Relaxed structures from a DFT study of these cases:
- an O vacancy with added N near the interface of amorphous Al2O3 on amorphous InGa3Zn2O8
- an O vacancy near the interface of amorphous Al2O3 on amorphous InGa3Zn2O8

They can include metastable forms and reference structures, such as a clean host or a free molecule. Learned potentials proposed many of the starting structures, and made any amorphous part.

A periodic cell (Al52Ga30In10NO157Zn20, net moment 1 μB), relaxed in HSE06:
270
Lattice="11 0 0 0 11 0 0 0 25.3497" pbc="T T T"
Ga 8.373 3.93 0.209
O 7.884 9.385 0.182
O 0.281 9.898 0.276
In 2.509 3.864 0.409
N 5.504 7.129 0.562
Zn 7.543 0.314 0.701
Zn 3.596 0.66 0.669
Ga 9.584 9.084 0.91
Ga 5.49 5.194 0.979
Ga 3.472 7.299 0.966
O 8.943 5.487 1.123
O 5.782 3.199 1.212
O 3.615 5.399 1.222
In 10.979 6.186 1.232
O 1.523 7.7 1.173
O 8.959 2.857 1.6
O 0.322 0.992 1.73
O 2.963 2.27 1.674
Zn 10.905 2.872 1.659
O 3.28 10.11 1.75
Zn 1.444 9.649 1.886
O 8.969 10.53 2.141
O 6.276 0.358 2.19
O 9.853 7.796 2.311
O 0.697 4.472 2.35
Ga 6.034 2.098 2.623
Zn 8.266 6.416 2.726
O 5.96 5.532 2.817
O 3.931 7.804 2.782
O 7.183 8.007 2.99
Ga 10.281 0.372 3.13
Zn 8.657 3.691 3.27
Ga 5.592 7.29 3.426
Ga 2.816 1.998 3.457
Ga 3.843 9.853 3.46
In 7.269 9.999 3.46
O 0.365 9.826 3.583
O 4.639 2.541 3.86
O 7.273 2.452 3.941
Zn 4.726 4.575 3.902
O 0.907 6.723 3.887
Ga 10.674 8.077 3.954
O 2.868 0.339 4.149
Ga 1.238 4.81 4.075
O 9.995 1.809 4.294
O 8.655 5.262 4.289
Zn 2.753 7.136 4.279
O 5.412 9.713 4.392
O 1.757 2.953 4.57
O 3.073 5.224 4.677
O 2.942 8.897 5.033
O 8.591 10.657 4.951
Zn 1.585 10.324 5.115
Ga 8.286 1.506 5.207
O 5.171 7.211 5.23
Ga 5.46 2.455 5.567
O 5.882 4.259 5.624
O 9.99 8.017 5.625
O 0.491 4.684 5.813
Zn 10.678 2.892 5.873
Ga 4.584 8.835 5.995
O 6.616 1.144 6.101
In 7.785 4.976 6.196
O 8.728 2.846 6.499
In 2.411 3.858 6.518
Zn 4.777 5.826 6.452
Zn 10.723 6.334 6.576
O 4.029 2.446 6.741
In 9.097 9.573 6.712
O 0.559 10.292 6.694
O 4.52 10.429 6.997
O 7.08 9.175 7.249
Ga 6.288 10.816 7.379
O 0.946 2.463 7.452
O 9.164 5.713 7.46
O 1.296 7.067 7.474
O 3.566 5.085 7.745
O 6.29 5.987 7.686
Zn 1.488 0.586 7.779
O 4.197 8.04 7.812
Ga 0.836 8.757 7.787
O 8.862 0.261 8.099
Ga 4.432 1.927 8.449
In 8.044 2.214 8.498
O 10.095 8.845 8.478
O 6.118 1.173 8.692
Zn 2.837 6.689 8.704
Ga 3.85 9.782 8.683
In 6.161 7.821 8.789
O 3.147 0.738 8.89
O 2.018 9.542 8.904
Ga 5.474 4.826 8.997
O 7.138 3.981 9.114
Ga 0.374 2.737 9.224
Zn 8.787 5.124 9.239
O 9.659 3.219 9.543
O 5.474 9.708 9.634
O 0.256 0.876 9.714
O 4.486 3.303 9.657
Ga 9.592 10.95 9.807
O 1.598 3.954 9.865
Ga 9.485 7.917 9.932
O 4.868 6.291 9.991
O 7.767 7.326 9.985
Zn 1.928 0.053 10.374
O 10.05 6.239 10.376
Zn 6.295 0.251 10.564
O 8.217 1.023 10.576
O 2.083 6.912 10.634
Ga 3.079 3.354 10.838
O 9.789 9.482 10.998
In 0.713 5.4 11.207
O 2.987 9.793 11.333
O 2.451 1.75 11.52
In 9.161 2.607 11.689
Zn 7.847 6.314 11.751
Ga 4.453 6.36 11.788
Ga 2.201 8.275 11.9
O 5.334 1.019 12.078
O 10.981 3.555 12.077
O 3.575 4.66 12.054
O 8.195 4.455 12.154
O 6.088 6.907 12.437
Zn 3.693 0.142 12.531
O 10.308 1.067 12.823
Ga 1.086 1.535 12.805
Ga 9.866 9.108 12.855
O 3.502 7.467 12.984
O 8.513 7.847 12.974
O 0.638 8.33 12.999
O 0.669 5.653 13.307
Ga 6.208 1.852 13.423
O 1.991 0.057 13.516
O 8.049 2.104 13.624
Ga 6.759 8.242 13.558
O 6.01 3.659 13.706
Al 0.155 4.067 13.842
Zn 4.136 4.131 13.784
Al 7.84 4.09 13.843
O 6.584 10.034 13.801
O 1.38 2.801 14.044
Al 0.729 7.071 14.286
O 9.73 10.027 14.444
Ga 9.464 0.947 14.582
O 9.547 4.03 14.604
O 7.519 5.606 14.81
Al 3.768 7.506 14.828
O 4.228 5.711 15.024
O 5.543 1.359 15.132
O 5.799 7.616 15.11
O 3.418 9.308 15.097
Al 2.054 10.479 15.151
O 2.12 6.818 15.279
O 10.36 7.29 15.337
Al 6.506 10.843 15.333
O 3.334 3.438 15.519
Al 5.901 5.796 15.637
Al 8.8 6.5 15.738
Al 1.517 2.522 15.818
O 8.097 0.384 15.917
O 10.579 1.917 15.879
O 0.862 4.303 15.884
Al 2.564 5.139 15.861
Al 9.992 9.003 15.945
O 2.339 0.965 16.046
O 0.723 9.66 16.034
O 8.31 8.222 16.099
Al 4.841 2.707 16.172
Al 9.875 3.577 16.383
O 5.869 4.135 16.496
O 5.787 9.804 16.535
Al 6.642 8.217 16.749
Al 4.122 9.358 16.742
O 9.064 5.195 16.942
O 8.176 2.888 16.963
O 4.109 7.647 17.013
O 6.757 6.379 17.185
Al 7.394 4.436 17.366
Al 8.062 1.226 17.478
O 2.662 5.309 17.605
O 2.964 10.207 17.635
O 4.405 1.954 17.664
O 1.646 2.581 17.766
Al 1.215 9.634 17.764
Al 2.78 1.038 17.906
Al 2.941 6.98 18.144
O 10.286 9.134 18.099
O 10.433 3.49 18.194
O 1.49 7.972 18.235
O 6.638 0.633 18.336
Al 1.288 4.348 18.338
O 9.473 0.84 18.471
Al 0.034 1.822 18.523
O 6.938 8.539 18.477
O 1 0.226 18.574
O 0.227 5.747 18.601
Al 9.569 5.077 18.949
Al 7.35 6.84 18.94
Al 10.85 7.454 18.957
O 7.611 4.793 19.09
O 9.097 6.88 19.082
Al 5.236 1.566 19.209
Al 9.57 10.276 19.329
Al 6.477 10.068 19.392
O 4.809 9.374 19.628
O 3.492 0.952 19.661
O 3.56 6.804 19.766
O 6.05 2.925 20.14
O 1.997 4.257 20.066
O 6.055 6.445 20.092
O 0.586 1.914 20.236
O 8.075 10.117 20.206
Al 1.097 0.166 20.465
Al 6.247 4.711 20.531
O 5.806 0.473 20.617
Al 5.006 7.851 20.609
O 2.209 9.753 20.595
O 9.882 4.713 20.672
O 0.283 7.511 20.676
Al 3.881 10.492 20.663
Al 3.043 5.511 20.822
O 10.55 10.341 20.758
Al 1.412 3.044 21.237
O 4.471 4.637 21.431
Al 6.675 1.82 21.478
Al 0.145 5.834 21.522
Al 1.825 8.16 21.53
O 6.365 8.62 21.543
O 1.896 6.263 21.918
O 3.702 8.186 21.875
Al 7.716 9.6 21.865
O 8.345 2.372 21.963
O 7.275 4.899 22.038
Al 8.965 4.233 22.139
O 1.103 0.421 22.259
O 2.78 2.457 22.253
O 0.518 3.991 22.385
O 4.005 10.95 22.468
Al 10.725 10.195 22.575
Al 4.225 3.389 22.664
O 9.196 9.075 22.696
O 7.212 0.138 22.812
O 5.704 2.436 22.838
O 9.887 6.033 22.761
Al 2.57 0.83 23.035
O 0.9 8.842 23.024
Al 8.548 1.392 23.455
Al 6.672 5.765 23.472
O 5.12 6.467 23.543
Al 9.358 7.489 23.518
Al 4.288 7.978 23.495
Al 5.478 10.88 23.492
O 10.041 0.49 23.86
O 9.335 3.758 23.928
O 7.69 7.123 23.995
Al 0.097 3.971 24.056
O 5.489 9.21 24.079
O 4.119 3.511 24.419
O 2.939 8.052 24.616
O 2.156 0.555 24.686
Al 5.785 2.623 24.765
O 6.702 4.525 24.795
Al 1.132 8.397 24.77
O 5.175 0.894 24.9
O 7.592 1.903 24.861
O 0.967 5.148 25.009
O 10.352 7.711 24.973
Al 6.681 8.234 24.974
O 0.571 2.597 25.067
Al 0.448 0.751 25.221

A periodic cell (Al52Ga30In10NO157Zn20, net moment 1 μB), relaxed in HSE06:
270
Lattice="11 0 0 0 11 0 0 0 25.3497" pbc="T T T"
Ga 8.373 3.937 0.219
O 7.862 9.368 0.199
O 0.259 9.902 0.267
In 2.534 3.808 0.438
N 5.394 7.184 0.579
Zn 7.531 0.31 0.709
Zn 3.607 0.547 0.658
Ga 9.568 9.07 0.915
Ga 5.493 5.231 0.96
Ga 3.519 7.819 1.024
O 8.991 5.479 1.121
O 5.824 3.151 1.192
In 0.037 6.186 1.245
O 1.554 7.75 1.169
O 3.7 5.111 1.519
O 8.948 2.841 1.598
O 3.348 9.843 1.649
O 0.323 0.952 1.742
O 2.97 2.139 1.651
Zn 10.888 2.844 1.67
Zn 1.396 9.751 1.902
O 8.947 10.519 2.14
O 6.243 0.317 2.191
O 0.71 4.436 2.347
O 9.864 7.787 2.304
Ga 6.018 2.07 2.612
Zn 8.294 6.397 2.717
O 6.017 5.477 2.813
O 3.978 7.75 2.893
O 7.187 7.973 3.032
Ga 10.247 0.357 3.145
Zn 8.622 3.686 3.262
Zn 4.322 4.552 3.335
Ga 2.807 1.938 3.445
Ga 5.646 7.17 3.518
Ga 3.868 9.729 3.467
In 7.249 9.973 3.476
O 0.34 9.815 3.591
O 4.607 2.564 3.819
O 7.254 2.432 3.93
O 0.896 6.708 3.872
O 2.81 0.215 3.958
Ga 10.66 8.061 3.959
Ga 1.2 4.784 4.078
O 9.984 1.808 4.28
O 8.726 5.254 4.278
Zn 2.731 7.096 4.369
O 5.41 9.727 4.444
O 1.744 2.885 4.56
O 3.039 5.179 4.652
O 8.599 10.651 4.939
O 2.938 8.868 5.074
Zn 1.588 10.297 5.109
Ga 8.281 1.501 5.202
O 5.182 7.199 5.295
Ga 5.497 2.535 5.497
O 9.991 8.012 5.634
O 6.009 4.255 5.703
O 0.495 4.657 5.815
Zn 10.709 2.841 5.871
Ga 4.582 8.815 6.045
O 6.604 1.162 6.065
In 7.868 4.961 6.193
Zn 4.862 5.702 6.404
O 8.764 2.823 6.496
In 2.434 3.84 6.493
Zn 10.759 6.331 6.581
O 4.056 2.445 6.69
In 9.098 9.578 6.715
O 0.567 10.302 6.682
O 4.497 10.44 7.007
O 7.073 9.205 7.25
Ga 6.269 10.844 7.327
O 0.974 2.444 7.451
O 9.205 5.717 7.477
O 1.322 7.09 7.458
O 3.57 5.09 7.698
O 6.311 6.012 7.729
Zn 1.518 0.569 7.797
Ga 0.848 8.772 7.787
O 4.191 8.073 7.858
O 8.901 0.27 8.095
Ga 4.457 1.957 8.408
In 8.057 2.215 8.481
O 10.107 8.848 8.477
O 6.134 1.181 8.668
Zn 2.882 6.685 8.667
Ga 3.858 9.814 8.716
In 6.163 7.84 8.803
O 3.179 0.783 8.919
O 2.01 9.614 8.888
Ga 5.53 4.846 9.017
Ga 0.395 2.744 9.217
O 7.175 3.978 9.164
Zn 8.813 5.118 9.247
O 9.675 3.215 9.522
O 4.512 3.326 9.632
O 0.269 0.895 9.739
O 5.472 9.716 9.669
O 1.626 3.967 9.841
Ga 9.614 10.956 9.803
Ga 9.493 7.929 9.934
O 4.867 6.294 10.002
O 7.772 7.361 10.007
Zn 1.942 0.102 10.398
O 10.057 6.25 10.376
Zn 6.301 0.263 10.552
O 8.225 1.018 10.57
O 2.091 6.949 10.613
Ga 3.109 3.37 10.817
O 9.814 9.492 11.001
In 0.748 5.429 11.162
O 2.985 9.816 11.338
O 2.47 1.792 11.552
In 9.148 2.604 11.661
Zn 7.863 6.325 11.753
Ga 4.466 6.369 11.795
Ga 2.211 8.29 11.9
O 10.985 3.557 11.992
O 5.345 1.034 12.073
O 3.574 4.674 12.05
O 8.232 4.466 12.167
O 6.102 6.906 12.446
Zn 3.708 0.158 12.536
O 10.324 1.118 12.844
Ga 1.107 1.578 12.836
Ga 9.877 9.112 12.855
O 3.507 7.475 12.984
O 8.524 7.855 12.979
O 0.652 8.338 13.007
O 0.635 5.659 13.282
Ga 6.211 1.867 13.421
O 2.003 0.097 13.528
O 8.053 2.12 13.625
Ga 6.768 8.249 13.558
O 6.015 3.675 13.691
Al 0.075 4.069 13.705
Zn 4.138 4.143 13.781
Al 7.844 4.093 13.847
O 6.585 10.041 13.798
O 1.314 2.879 14.083
Al 0.726 7.065 14.281
O 9.739 10.039 14.438
Ga 9.47 0.96 14.588
O 9.568 4.042 14.611
O 7.529 5.609 14.809
Al 3.766 7.505 14.832
O 4.239 5.716 15.026
O 5.544 1.368 15.127
O 5.804 7.622 15.107
O 3.407 9.311 15.091
Al 2.05 10.49 15.156
O 2.119 6.79 15.266
O 10.362 7.294 15.337
Al 6.508 10.852 15.329
O 3.334 3.441 15.509
Al 5.91 5.799 15.633
Al 8.803 6.505 15.746
O 8.101 0.387 15.914
O 10.577 1.918 15.896
Al 1.486 2.529 15.853
Al 2.588 5.134 15.889
Al 9.993 9.009 15.942
O 2.332 0.978 16.047
O 0.722 9.668 16.037
O 0.894 4.293 16.12
O 8.311 8.229 16.095
Al 4.838 2.711 16.172
Al 9.895 3.586 16.402
O 5.873 4.136 16.49
O 5.785 9.813 16.529
Al 6.639 8.223 16.741
Al 4.118 9.371 16.733
O 9.064 5.195 16.943
O 8.178 2.889 16.953
O 4.108 7.66 17.003
O 6.761 6.382 17.18
Al 7.397 4.433 17.365
Al 8.068 1.231 17.475
O 2.719 5.321 17.627
O 2.96 10.214 17.632
O 4.404 1.959 17.665
O 1.641 2.543 17.809
Al 1.211 9.634 17.769
Al 2.777 1.041 17.916
O 10.282 9.126 18.095
O 10.406 3.475 18.224
Al 1.269 4.356 18.239
Al 2.955 6.992 18.151
O 1.495 7.972 18.234
O 6.638 0.64 18.328
O 9.465 0.832 18.481
O 6.931 8.541 18.468
O 0.985 0.209 18.597
Al 0.029 1.819 18.556
O 0.218 5.749 18.583
Al 7.349 6.842 18.933
Al 10.847 7.447 18.948
Al 9.569 5.071 18.958
O 7.607 4.79 19.089
O 9.092 6.878 19.084
Al 5.234 1.57 19.21
Al 9.563 10.263 19.329
Al 6.476 10.079 19.373
O 4.817 9.375 19.633
O 3.499 0.946 19.662
O 3.567 6.814 19.773
O 1.975 4.264 20.043
O 6.044 2.931 20.143
O 6.058 6.447 20.09
O 8.064 10.09 20.202
O 0.571 1.899 20.268
Al 1.077 0.154 20.48
Al 6.247 4.715 20.529
O 5.819 0.477 20.614
Al 5.004 7.848 20.609
O 2.198 9.748 20.592
O 9.875 4.718 20.683
O 0.278 7.503 20.668
Al 3.868 10.482 20.659
Al 3.029 5.503 20.802
O 10.53 10.331 20.767
Al 1.405 3.061 21.225
O 4.463 4.642 21.435
Al 6.674 1.827 21.476
Al 0.142 5.833 21.524
Al 1.813 8.153 21.523
O 6.35 8.594 21.582
O 1.895 6.263 21.914
O 3.693 8.193 21.863
Al 7.703 9.584 21.864
O 8.338 2.381 21.972
O 7.265 4.902 22.05
Al 8.965 4.243 22.156
O 1.095 0.393 22.275
O 2.768 2.455 22.258
O 0.519 3.997 22.395
O 3.999 10.949 22.458
Al 10.705 10.181 22.577
Al 4.217 3.386 22.662
O 9.176 9.065 22.71
O 7.212 0.13 22.805
O 5.695 2.424 22.842
O 9.88 6.036 22.767
Al 2.562 0.822 23.035
O 0.868 8.821 23.012
Al 8.538 1.382 23.45
Al 6.657 5.778 23.472
Al 9.349 7.484 23.536
Al 4.278 8.005 23.476
Al 5.479 10.884 23.468
O 5.106 6.49 23.578
O 10.029 0.485 23.859
O 9.341 3.769 23.943
O 7.678 7.12 24.027
Al 0.111 3.971 24.072
O 5.482 9.223 24.082
O 4.128 3.522 24.42
O 2.932 8.195 24.584
O 2.15 0.531 24.69
Al 5.773 2.595 24.776
O 6.699 4.578 24.83
Al 1.115 8.423 24.761
O 5.163 0.868 24.892
O 7.582 1.892 24.852
O 1.018 5.126 25.03
O 10.357 7.704 24.984
Al 6.652 8.235 24.979
O 0.565 2.584 25.079
Al 0.434 0.747 25.207

A periodic cell (Al52Ga30In10NO157Zn20, charge -1), relaxed in HSE06:
270
Lattice="11 0 0 0 11 0 0 0 25.3497" pbc="T T T"
Ga 8.358 3.965 0.217
O 7.872 9.365 0.207
O 0.27 9.894 0.27
In 2.519 3.893 0.401
Zn 7.55 0.305 0.715
Zn 3.572 0.702 0.674
N 5.55 7.226 0.827
Ga 5.514 5.235 0.94
Ga 3.489 7.336 0.944
Ga 9.576 9.073 0.934
O 8.93 5.508 1.15
O 1.511 7.702 1.143
O 5.765 3.17 1.178
O 3.635 5.428 1.18
In 10.971 6.189 1.23
O 8.957 2.87 1.583
O 0.305 1.002 1.71
O 2.938 2.309 1.68
Zn 10.913 2.887 1.658
O 3.267 10.164 1.751
Zn 1.454 9.633 1.873
O 6.293 0.369 2.197
O 8.966 10.519 2.155
O 9.891 7.787 2.342
O 0.684 4.496 2.369
Ga 6.024 2.112 2.615
O 6.047 5.45 2.784
Zn 8.305 6.423 2.812
Ga 5.625 7.32 2.821
O 3.842 7.88 2.781
Ga 10.29 0.369 3.112
O 7.256 7.996 3.233
Zn 8.652 3.694 3.255
Ga 2.822 2.042 3.47
Ga 3.815 9.873 3.469
In 7.254 10.009 3.503
O 0.378 9.839 3.576
O 7.269 2.457 3.946
O 4.647 2.574 3.867
O 1.013 6.756 3.936
Zn 4.812 4.666 3.957
Ga 10.75 8.076 3.971
O 2.843 0.381 4.142
Ga 1.26 4.852 4.085
O 10.009 1.81 4.267
O 8.744 5.231 4.318
Zn 2.912 7.129 4.368
O 5.386 9.866 4.421
O 1.715 2.951 4.581
O 3.096 5.156 4.701
O 8.595 10.679 4.976
O 5.012 7.232 5.084
O 2.914 8.96 5.064
Zn 1.572 10.369 5.115
Ga 8.321 1.532 5.2
Ga 5.493 2.481 5.554
O 5.929 4.278 5.662
O 10.072 8.039 5.653
Zn 10.761 2.894 5.813
O 0.542 4.712 5.843
Ga 4.608 8.857 5.927
O 6.668 1.21 6.156
In 7.836 4.985 6.201
Zn 4.849 5.947 6.426
O 8.798 2.866 6.482
In 2.474 3.887 6.505
Zn 10.767 6.343 6.596
O 4.061 2.448 6.741
In 9.133 9.588 6.708
O 0.571 10.318 6.718
O 4.553 10.43 7.004
O 7.123 9.196 7.273
Ga 6.316 10.829 7.357
O 0.987 2.478 7.452
O 9.192 5.752 7.477
O 1.321 7.069 7.539
O 3.679 5.1 7.744
O 6.34 6.046 7.674
Zn 1.533 0.612 7.765
O 4.227 8.049 7.812
Ga 0.865 8.772 7.789
O 8.891 0.28 8.095
Ga 4.461 1.924 8.449
In 8.047 2.218 8.44
O 10.123 8.879 8.501
O 6.136 1.153 8.711
Zn 2.906 6.714 8.701
Ga 3.878 9.778 8.669
In 6.185 7.844 8.794
O 3.166 0.747 8.902
Ga 5.44 4.842 8.917
O 2.048 9.547 8.916
O 7.119 3.983 9.036
Ga 0.372 2.746 9.205
Zn 8.778 5.121 9.226
O 9.646 3.215 9.52
O 0.264 0.891 9.731
O 4.5 3.298 9.662
O 5.464 9.688 9.68
O 1.613 3.957 9.849
Ga 9.612 10.941 9.794
Ga 9.503 7.917 9.928
O 4.874 6.291 9.98
O 7.783 7.337 10.002
Zn 1.936 0.059 10.368
O 10.06 6.237 10.372
Zn 6.304 0.238 10.566
O 8.227 0.991 10.585
O 2.126 6.921 10.658
Ga 3.091 3.351 10.828
O 9.805 9.477 11.01
In 0.744 5.418 11.166
O 2.964 9.811 11.371
O 2.458 1.768 11.553
In 9.141 2.583 11.656
Zn 7.844 6.309 11.746
Ga 4.442 6.362 11.771
Ga 2.208 8.282 11.928
O 10.968 3.548 11.993
O 5.338 1.016 12.08
O 3.56 4.665 12.053
O 8.21 4.446 12.155
O 6.083 6.893 12.435
Zn 3.692 0.158 12.541
Ga 1.099 1.552 12.838
O 10.316 1.102 12.851
Ga 9.861 9.093 12.858
O 3.511 7.464 12.999
O 8.509 7.834 12.984
O 0.638 8.319 13.017
O 0.627 5.642 13.289
Ga 6.203 1.851 13.426
O 1.995 0.084 13.548
O 8.044 2.105 13.627
Ga 6.749 8.229 13.555
O 6.006 3.659 13.695
Al 0.068 4.051 13.707
Zn 4.135 4.141 13.78
Al 7.834 4.08 13.84
O 6.578 10.023 13.799
O 1.309 2.862 14.077
Al 0.716 7.046 14.289
O 9.726 10.022 14.442
Ga 9.459 0.944 14.591
O 9.555 4.026 14.607
O 7.519 5.596 14.803
Al 3.763 7.494 14.843
O 4.231 5.702 15.035
O 5.536 1.351 15.13
O 5.798 7.606 15.11
O 3.405 9.297 15.105
Al 2.05 10.477 15.175
O 2.111 6.779 15.27
O 10.352 7.278 15.343
Al 6.499 10.832 15.331
O 3.327 3.428 15.508
Al 5.904 5.786 15.637
Al 8.789 6.491 15.748
O 8.09 0.372 15.916
O 10.569 1.907 15.892
Al 1.479 2.519 15.85
Al 2.581 5.121 15.89
Al 9.985 8.995 15.948
O 0.71 9.657 16.041
O 2.327 0.973 16.052
O 0.886 4.283 16.106
O 8.304 8.216 16.101
Al 4.828 2.694 16.175
Al 9.877 3.567 16.4
O 5.864 4.121 16.49
O 5.779 9.793 16.529
Al 6.636 8.209 16.753
Al 4.115 9.355 16.753
O 9.049 5.176 16.936
O 8.164 2.866 16.957
O 4.1 7.642 17.007
O 6.754 6.369 17.179
Al 7.387 4.412 17.368
Al 8.048 1.207 17.486
O 2.707 5.308 17.628
O 2.94 10.204 17.622
O 4.397 1.941 17.667
O 1.631 2.538 17.807
Al 1.198 9.623 17.776
Al 2.767 1.03 17.923
O 10.273 9.117 18.099
O 10.395 3.465 18.218
Al 1.254 4.348 18.24
Al 2.941 6.979 18.153
O 1.482 7.959 18.228
O 6.627 0.603 18.337
O 9.461 0.823 18.474
O 6.927 8.521 18.48
O 0.975 0.204 18.593
Al 0.02 1.81 18.553
O 0.2 5.742 18.563
Al 7.336 6.821 18.945
Al 9.558 5.061 18.959
Al 10.836 7.436 18.952
O 7.598 4.778 19.086
O 9.081 6.865 19.085
Al 5.231 1.535 19.211
Al 9.563 10.261 19.334
Al 6.462 10.032 19.429
O 4.777 9.354 19.599
O 3.487 0.924 19.662
O 3.545 6.805 19.776
O 1.943 4.262 20.035
O 6.057 2.893 20.129
O 6.034 6.424 20.083
O 8.073 10.113 20.21
O 0.556 1.891 20.264
Al 1.075 0.147 20.482
Al 6.219 4.685 20.527
O 5.796 0.445 20.62
Al 4.981 7.832 20.6
O 2.181 9.735 20.579
O 9.869 4.706 20.68
O 0.278 7.489 20.666
Al 3.859 10.454 20.669
Al 3.015 5.485 20.796
O 10.533 10.318 20.768
Al 1.388 3.055 21.221
O 4.44 4.582 21.366
Al 6.663 1.796 21.483
Al 0.133 5.827 21.537
Al 1.814 8.148 21.528
O 6.354 8.639 21.476
O 1.895 6.255 21.915
O 3.689 8.226 21.86
Al 7.705 9.592 21.869
O 8.334 2.354 21.971
O 7.259 4.883 22.024
Al 8.943 4.225 22.144
O 2.756 2.449 22.233
O 1.095 0.386 22.271
O 0.508 4 22.387
O 3.991 10.941 22.466
Al 4.208 3.377 22.645
Al 10.707 10.174 22.586
O 9.173 9.06 22.705
O 7.188 0.119 22.813
O 5.695 2.439 22.828
O 9.86 6.045 22.759
Al 2.559 0.828 23.034
O 0.881 8.817 23.019
Al 6.637 5.768 23.442
O 5.075 6.41 23.39
Al 8.525 1.366 23.458
Al 9.309 7.481 23.544
Al 4.283 7.929 23.469
Al 5.454 10.83 23.503
O 10.023 0.475 23.854
O 9.316 3.779 23.933
O 7.637 7.119 24.014
Al 0.082 3.966 24.059
O 5.487 9.155 24.068
O 4.096 3.487 24.398
O 2.935 8.039 24.589
O 2.143 0.565 24.684
Al 5.766 2.594 24.758
O 6.687 4.549 24.791
Al 1.119 8.386 24.765
O 5.15 0.869 24.885
O 7.575 1.885 24.855
O 0.953 5.145 25.008
O 10.325 7.707 24.981
O 0.549 2.594 25.057
Al 6.632 8.2 25.068
Al 0.434 0.75 25.217
